Relaxed crystal structures

Na4Fe3AlO8 (P1), relaxed in r2SCAN+U:
{"group": "P1", "cell": {"a": 5.327, "b": 5.621, "c": 7.094, "alpha": 89.89, "beta": 90.04, "gamma": 90.14}, "sites": [["Na", "1a", 0, 0, 0], ["Na", "1a", 0.0011, 0.4919, 0.7488], ["Na", "1a", 0.4955, 0.1431, 0.2485], ["Na", "1a", 0.4976, 0.6467, 0.5081], ["Fe", "1a", 0.011, 0.0049, 0.5041], ["Fe", "1a", 0.0143, 0.5042, 0.2529], ["Fe", "1a", 0.514, 0.6403, 0.9947], ["Al", "1a", 0.5124, 0.1391, 0.7523], ["O", "1a", 0.3599, 0.0336, 0.5476], ["O", "1a", 0.3608, 0.5332, 0.2158], ["O", "1a", 0.4335, 0.965, 0.9527], ["O", "1a", 0.4328, 0.4419, 0.7879], ["O", "1a", 0.8398, 0.1179, 0.7167], ["O", "1a", 0.8594, 0.6178, 0.0349], ["O", "1a", 0.9327, 0.683, 0.4671], ["O", "1a", 0.9348, 0.1816, 0.2866]]}

Zn4MnFe3O8 (P1), relaxed in r2SCAN+U:
{"group": "P1", "cell": {"a": 5.286, "b": 6.451, "c": 6.577, "alpha": 118.96, "beta": 91.18, "gamma": 90.28}, "sites": [["Zn", "1a", 0, 0, 0], ["Zn", "1a", 0.0004, 0.5073, 0.4975], ["Zn", "1a", 0.0027, 0.5052, 0.0018], ["Zn", "1a", 0.9927, 0.011, 0.4999], ["Mn", "1a", 0.4992, 0.1717, 0.8443], ["Fe", "1a", 0.4909, 0.1915, 0.3354], ["Fe", "1a", 0.501, 0.6609, 0.8371], ["Fe", "1a", 0.5024, 0.7025, 0.3481], ["O", "1a", 0.3658, 0.022, 0.5108], ["O", "1a", 0.3744, 0.9959, 0.0086], ["O", "1a", 0.3759, 0.5197, 0.509], ["O", "1a", 0.3767, 0.5115, 0.0166], ["O", "1a", 0.8819, 0.1719, 0.3241], ["O", "1a", 0.8843, 0.6717, 0.3257], ["O", "1a", 0.8882, 0.6642, 0.8234], ["O", "1a", 0.8905, 0.1686, 0.8293]]}

K4Fe3AlO8 (Cc), relaxed in r2SCAN+U:
{"group": "Cc", "cell": {"a": 8.849, "b": 8.848, "c": 12.439, "beta": 100.26}, "sites": [["K", "4a", 0.4632, 0.1907, 0.1078], ["K", "4a", 0.5308, 0.8079, 0.871], ["K", "4a", 0.2097, 0.0605, 0.5946], ["K", "4a", 0.7814, 0.9391, 0.3859], ["Fe", "4a", 0.3928, 0.1884, 0.8305], ["Fe", "4a", 0.5975, 0.8148, 0.1485], ["Fe", "4a", 0.1401, 0.0639, 0.3294], ["Al", "4a", 0.8494, 0.9334, 0.6495], ["O", "4a", 0.9887, 0.9545, 0.2345], ["O", "4a", 0.9964, 0.4289, 0.2414], ["O", "4a", 0.2096, 0.4464, 0.0717], ["O", "4a", 0.7815, 0.5674, 0.9119], ["O", "4a", 0.2353, 0.1901, 0.2408], ["O", "4a", 0.7594, 0.8158, 0.7352], ["O", "4a", 0.4468, 0.3151, 0.5669], ["O", "4a", 0.5391, 0.6874, 0.4205]]}

K4Fe3GaO8 (Cc), relaxed in r2SCAN+U:
{"group": "Cc", "cell": {"a": 8.904, "b": 8.904, "c": 12.448, "beta": 100.19}, "sites": [["K", "4a", 0.4632, 0.1893, 0.1078], ["K", "4a", 0.5292, 0.8102, 0.8708], ["K", "4a", 0.2098, 0.0619, 0.5949], ["K", "4a", 0.7816, 0.939, 0.3845], ["Fe", "4a", 0.3937, 0.1875, 0.8314], ["Fe", "4a", 0.5968, 0.8134, 0.1478], ["Fe", "4a", 0.1417, 0.0641, 0.3302], ["Ga", "4a", 0.8489, 0.9345, 0.6484], ["O", "4a", 0.9935, 0.9491, 0.2376], ["O", "4a", 0.9959, 0.4268, 0.2404], ["O", "4a", 0.2042, 0.4416, 0.0666], ["O", "4a", 0.7856, 0.5635, 0.9122], ["O", "4a", 0.2336, 0.189, 0.2395], ["O", "4a", 0.7555, 0.8126, 0.7384], ["O", "4a", 0.4492, 0.3121, 0.5616], ["O", "4a", 0.5396, 0.6878, 0.4199]]}

Rb4Fe3GaO8 (Cc), relaxed in r2SCAN+U:
{"group": "Cc", "cell": {"a": 9.084, "b": 9.084, "c": 13.029, "beta": 99.8}, "sites": [["Rb", "4a", 0.4622, 0.1897, 0.1048], ["Rb", "4a", 0.5277, 0.8102, 0.8725], ["Rb", "4a", 0.2084, 0.0609, 0.589], ["Rb", "4a", 0.7813, 0.9395, 0.3899], ["Fe", "4a", 0.3921, 0.1876, 0.826], ["Fe", "4a", 0.5971, 0.8133, 0.1524], ["Fe", "4a", 0.1389, 0.0653, 0.3248], ["Ga", "4a", 0.8504, 0.9336, 0.6537], ["O", "4a", 0.993, 0.953, 0.2377], ["O", "4a", 0.9951, 0.4232, 0.2397], ["O", "4a", 0.2075, 0.4422, 0.0784], ["O", "4a", 0.7824, 0.562, 0.8996], ["O", "4a", 0.2289, 0.1897, 0.2391], ["O", "4a", 0.7583, 0.8119, 0.7383], ["O", "4a", 0.4516, 0.3122, 0.5715], ["O", "4a", 0.5359, 0.6884, 0.4094]]}

K4Fe3BO8 (Cc), relaxed in r2SCAN+U:
{"group": "Cc", "cell": {"a": 8.595, "b": 8.594, "c": 12.45, "beta": 100.71}, "sites": [["K", "4a", 0.4632, 0.1982, 0.1078], ["K", "4a", 0.5278, 0.8096, 0.8724], ["K", "4a", 0.206, 0.0566, 0.5938], ["K", "4a", 0.7862, 0.9408, 0.3986], ["Fe", "4a", 0.3878, 0.1926, 0.8276], ["Fe", "4a", 0.6007, 0.8225, 0.155], ["Fe", "4a", 0.1318, 0.0629, 0.3265], ["B", "4a", 0.8491, 0.9287, 0.6564], ["O", "4a", 0.9693, 0.9697, 0.2255], ["O", "4a", 0.9966, 0.4376, 0.2476], ["O", "4a", 0.2257, 0.4663, 0.0881], ["O", "4a", 0.7632, 0.5835, 0.9099], ["O", "4a", 0.241, 0.1931, 0.2471], ["O", "4a", 0.767, 0.8276, 0.7262], ["O", "4a", 0.4369, 0.3221, 0.5863], ["O", "4a", 0.5346, 0.6839, 0.4226]]}

K4Fe3GaO8 (P21/c), relaxed in r2SCAN+U:
{"group": "P2_1/n", "cell": {"a": 8.906, "b": 8.905, "c": 12.449, "beta": 100.22}, "sites": [["K", "4e", 0.4661, 0.1905, 0.1185], ["K", "4e", 0.9677, 0.6886, 0.1184], ["K", "4e", 0.2147, 0.0617, 0.6047], ["K", "4e", 0.7136, 0.5608, 0.6057], ["Fe", "4e", 0.399, 0.1878, 0.8422], ["Fe", "4e", 0.8979, 0.6863, 0.8414], ["Ga", "4e", 0.1455, 0.0653, 0.3406], ["Fe", "4e", 0.6474, 0.5643, 0.3414], ["O", "4e", 0.0009, 0.9492, 0.2511], ["O", "4e", -0.0003, 0.4267, 0.25], ["O", "4e", 0.2112, 0.4405, 0.0777], ["O", "4e", 0.7074, 0.9372, 0.0766], ["O", "4e", 0.2394, 0.1876, 0.2512], ["O", "4e", 0.7385, 0.6887, 0.2502], ["O", "4e", 0.4559, 0.3109, 0.5699], ["O", "4e", 0.954, 0.8136, 0.5718]]}

K4Fe3GaO8 (Cc), relaxed in PBE0:
{"group": "Cc", "cell": {"a": 8.933, "b": 8.933, "c": 12.486, "beta": 100.08}, "sites": [["K", "4a", 0.4632, 0.1895, 0.1078], ["K", "4a", 0.5288, 0.8099, 0.8708], ["K", "4a", 0.2098, 0.0619, 0.5939], ["K", "4a", 0.7814, 0.9391, 0.3858], ["Fe", "4a", 0.3936, 0.1873, 0.8308], ["Fe", "4a", 0.5966, 0.8131, 0.1487], ["Fe", "4a", 0.1412, 0.0647, 0.3295], ["Ga", "4a", 0.8493, 0.9343, 0.6496], ["O", "4a", 0.9939, 0.9505, 0.2383], ["O", "4a", 0.9957, 0.4252, 0.2403], ["O", "4a", 0.2048, 0.4412, 0.0695], ["O", "4a", 0.7853, 0.5624, 0.9094], ["O", "4a", 0.2316, 0.1891, 0.2394], ["O", "4a", 0.7568, 0.812, 0.7391], ["O", "4a", 0.45, 0.3119, 0.5634], ["O", "4a", 0.5389, 0.6882, 0.418]]}

K4Fe3GaO8 (P-4), relaxed in r2SCAN+U:
{"group": "P-4", "cell": {"a": 5.663, "c": 7.79}, "sites": [["Ga", "1a", 0, 0, 0], ["Fe", "1d", 0.5, 0.5, 0.5], ["Fe", "2g", 0, 0.5, 0.2467], ["K", "1b", 0, 0, 0.5], ["K", "1c", 0.5, 0.5, 0], ["K", "2g", 0, 0.5, 0.7508], ["O", "4h", 0.1319, 0.246, 0.1228], ["O", "4h", 0.6266, 0.7502, 0.6267]]}
